Relaxed surfaces of KW3Te3 (Pnma)

Miller indices refer to the conventional cell with roughly a = 9.8 Å, b = 4.6 Å, c = 17.8 Å. A slab's termination, or an adsorbate's site, needn't be the most stable one. Unless it was free, the lattice is the bulk crystal's, which may come from another functional.

A (001) slab (4 K, 12 Te and 12 W atoms), relaxed in r2SCAN+rVV10:
28
Lattice="4.5422 0 0 0 9.7568 0 0 0 30.4466" pbc="T T F"
Te 3.407 8.5 7.721
Te 1.136 2.02 8.137
K 3.407 4.876 8.187
W 1.136 9.171 9.362
W 3.407 0.933 9.562
Te 1.136 6.474 10.351
W 3.407 8.243 10.576
W 1.136 1.521 10.971
Te 3.407 3.281 11.242
W 1.136 8.829 11.993
W 3.407 0.587 12.191
Te 3.407 7.759 13.436
K 1.136 4.815 13.5
Te 1.136 1.288 13.818
Te 1.136 6.167 16.628
K 1.136 9.693 16.947
Te 3.407 2.881 17.01
W 3.407 5.465 18.256
W 1.136 3.951 18.454
Te 3.407 8.16 19.205
W 1.136 6.399 19.475
W 3.407 3.365 19.871
Te 1.136 1.596 20.096
W 3.407 5.812 20.884
W 1.136 4.292 21.085
Te 1.136 6.899 22.309
K 3.407 9.754 22.26
Te 3.407 3.621 22.725

A (101) slab (8 K, 24 Te and 24 W atoms), relaxed in r2SCAN+rVV10 with the first 20 atoms held:
56
Lattice="4.5422 0 0 0 20.206 0 0 0 30.2402" pbc="T T F"
W 1.136 10.983 12.097
W 3.407 19.271 12.058
W 3.407 9.464 12.241
W 1.136 0.586 12.259
Te 3.407 12.035 13.536
Te 1.136 18.203 13.47
K 1.136 14.805 13.76
Te 3.407 1.242 13.916
K 3.407 4.758 13.862
Te 1.136 8.693 13.867
Te 1.136 3.469 16.324
Te 3.407 16.225 16.373
K 1.136 20.159 16.378
K 3.407 10.112 16.48
Te 1.136 12.883 16.704
Te 3.407 6.714 16.77
W 3.407 4.125 17.981
W 1.136 15.453 17.999
W 3.407 13.934 18.144
W 1.136 5.646 18.182
Te 1.136 18.932 7.784
Te 3.407 11.509 7.856
Te 1.136 8.174 8.132
K 1.136 15.523 8.064
Te 3.407 1.928 8.182
K 3.407 5.339 8.313
W 3.407 19.583 9.434
W 1.136 10.744 9.454
W 1.136 0.908 9.627
W 3.407 9.218 9.598
Te 3.407 16.867 10.473
Te 1.136 13.384 10.58
W 1.136 18.669 10.648
W 3.407 11.625 10.7
W 3.407 1.509 11.027
W 1.136 8.578 10.987
Te 1.136 3.302 11.235
Te 3.407 6.835 11.218
Te 3.407 1.409 19.005
Te 1.136 18.083 19.022
W 1.136 3.202 19.213
W 3.407 16.339 19.253
W 1.136 13.292 19.54
W 3.407 6.249 19.592
Te 3.407 11.534 19.66
Te 1.136 8.05 19.767
W 3.407 3.804 20.613
W 1.136 15.7 20.643
W 1.136 5.334 20.806
W 3.407 14.174 20.786
K 1.136 19.579 21.927
Te 1.136 2.784 22.058
Te 3.407 16.743 22.108
K 3.407 9.394 22.176
Te 1.136 13.408 22.384
Te 3.407 5.985 22.456

A (102) slab (8 K, 24 Te and 24 W atoms), relaxed in r2SCAN+rVV10 with the first 35 atoms held:
56
Lattice="4.5422 0 0 0 26.3414 0 0 0 31.8333" pbc="T T F"
W 1.136 1.012 12.054
K 3.407 5.478 12.217
Te 1.136 14.086 12.27
W 3.407 25.849 12.357
W 1.136 16.937 12.662
Te 1.136 19.797 12.842
K 3.407 11.393 12.957
W 3.407 15.547 13.291
Te 3.407 2.17 13.409
W 3.407 18.177 13.555
Te 1.136 25.297 14.039
Te 3.407 8.272 14.334
W 1.136 15.392 14.818
Te 1.136 5.058 14.964
W 1.136 18.022 15.082
K 1.136 22.177 15.416
Te 3.407 13.772 15.531
W 3.407 16.632 15.711
W 1.136 7.72 16.016
Te 3.407 19.484 16.103
K 1.136 1.749 16.156
W 3.407 6.216 16.319
Te 1.136 10.49 16.787
W 3.407 8.73 17.163
Te 3.407 24.367 17.428
Te 1.136 16.43 17.499
W 1.136 5.725 17.764
Te 3.407 3.965 18.14
W 1.136 8.24 18.608
K 3.407 12.706 18.771
Te 1.136 21.313 18.824
W 3.407 6.736 18.911
W 1.136 24.165 19.216
Te 1.136 0.684 19.396
K 3.407 18.62 19.511
Te 3.407 1.076 7.82
Te 1.136 24.211 8.39
W 1.136 0.508 9.46
K 1.136 21.086 9.767
W 3.407 25.341 9.76
Te 1.136 3.281 10.286
W 3.407 1.512 10.615
Te 3.407 17.138 10.897
W 1.136 24.843 11.198
Te 3.407 23.076 11.611
W 3.407 22.773 19.856
Te 3.407 9.412 19.954
W 3.407 25.41 20.116
Te 1.136 6.22 20.605
W 1.136 22.626 21.377
W 1.136 25.262 21.637
K 1.136 2.984 21.721
Te 3.407 21.014 22.124
W 3.407 23.868 22.271
Te 3.407 0.379 22.688
Te 1.136 23.703 24

A (203) slab (12 K, 36 Te and 36 W atoms), relaxed in r2SCAN+rVV10 with the first 51 atoms held:
84
Lattice="4.5422 0 0 0 45.9251 0 0 0 31.1347" pbc="T T F"
W 3.407 45.231 12.091
W 3.407 37.467 12.182
K 1.136 20.836 12.412
K 3.407 5.236 12.804
W 1.136 34.53 13.034
Te 3.407 16.969 13.139
W 1.136 26.766 13.125
W 3.407 25.234 13.211
Te 3.407 1.791 13.512
Te 3.407 32.825 13.509
W 1.136 37.096 13.671
Te 1.136 44.445 13.677
Te 1.136 13.747 14.086
W 3.407 35.63 14.095
Te 1.136 29.397 14.284
K 3.407 10.984 14.381
W 3.407 27.602 14.405
W 1.136 24.542 14.571
K 1.136 41.16 14.594
Te 3.407 22.746 14.692
W 1.136 16.514 14.88
Te 3.407 38.396 14.89
Te 3.407 7.699 15.298
W 3.407 15.048 15.304
Te 1.136 4.427 15.463
Te 1.136 19.319 15.466
W 1.136 26.91 15.765
Te 1.136 35.174 15.836
W 3.407 17.614 15.941
W 3.407 25.378 15.85
K 1.136 0.983 16.171
K 3.407 31.308 16.564
W 1.136 14.677 16.793
W 1.136 6.912 16.884
Te 3.407 43.041 16.898
W 3.407 5.38 16.97
Te 3.407 12.971 17.268
Te 3.407 27.863 17.271
W 1.136 17.242 17.43
Te 1.136 24.592 17.436
Te 1.136 39.819 17.845
W 3.407 15.777 17.855
Te 1.136 9.544 18.043
K 3.407 37.056 18.14
W 3.407 7.749 18.164
W 1.136 4.688 18.33
K 1.136 21.307 18.353
Te 3.407 2.893 18.451
Te 3.407 18.543 18.649
W 1.136 42.586 18.639
W 3.407 41.12 19.063
Te 3.407 1.51 7.829
Te 1.136 44.177 7.935
K 1.136 40.877 8.857
W 1.136 0.712 9.372
Te 3.407 36.83 9.403
W 3.407 45.102 9.45
Te 1.136 33.61 10.289
Te 1.136 3.339 10.587
W 3.407 1.541 10.658
W 1.136 44.403 10.802
K 3.407 30.87 10.885
Te 3.407 42.594 10.956
W 1.136 36.374 11.12
Te 3.407 27.518 11.521
W 3.407 34.906 11.54
Te 1.136 24.272 11.708
Te 1.136 39.176 11.73
W 1.136 0.84 12.014
Te 1.136 45.371 19.134
W 1.136 7.063 19.522
W 3.407 5.526 19.608
Te 1.136 15.321 19.572
W 3.407 43.698 19.69
K 3.407 11.309 20.134
W 1.136 40.764 20.558
Te 3.407 8.003 21.033
Te 3.407 39.066 21.072
Te 1.136 4.782 21.212
W 1.136 43.345 21.175
W 3.407 41.876 21.61
K 1.136 1.42 21.743
Te 3.407 44.65 22.411
Te 1.136 41.477 23.302
